Relaxed crystal structures

BiSb2Te4 (R-3m), relaxed in rev-vdW-DF2:
{"group": "R-3m", "cell": {"a": 4.542, "c": 38.75}, "sites": [["Bi", "3a", 0, 0, 0], ["Sb", "6c", 0, 0, 0.4295], ["Te", "6c", 0, 0, 0.1362], ["Te", "6c", 0, 0, 0.2869]]}

Pd5InSe2 (I4/mmm), relaxed in rev-vdW-DF2:
{"group": "I4/mmm", "cell": {"a": 4.008, "c": 18.24}, "sites": [["Pd", "2a", 0, 0, 0], ["Pd", "8g", 0, 0.5, 0.1105], ["In", "2b", 0, 0, 0.5], ["Se", "4e", 0, 0, 0.192]]}

HfTeS (P3m1), relaxed in rev-vdW-DF2:
{"group": "P3m1", "cell": {"a": 3.771, "c": 6.347}, "sites": [["Hf", "1a", 0, 0, 0], ["Te", "1b", "1/3", "2/3", 0.2999], ["S", "1c", "2/3", "1/3", 0.7932]]}

Nb2PdTe6 (C2/m), relaxed in rev-vdW-DF2:
{"group": "C2/m", "cell": {"a": 13.69, "b": 3.543, "c": 11.231, "beta": 117.48}, "sites": [["Pd", "2a", 0, 0, 0], ["Nb", "4i", 0.3308, 0, 0.7185], ["Te", "4i", -0.0048, 0, 0.2341], ["Te", "4i", 0.2173, 0, 0.1214], ["Te", "4i", 0.3382, 0, 0.4592]]}

HfTeS (P-3m1), relaxed in rev-vdW-DF2:
{"group": "P-3m1", "cell": {"a": 3.776, "c": 12.691}, "sites": [["Hf", "2c", 0, 0, 0.2199], ["Te", "2d", "1/3", "2/3", 0.3698], ["S", "2d", "2/3", "1/3", 0.1171]]}
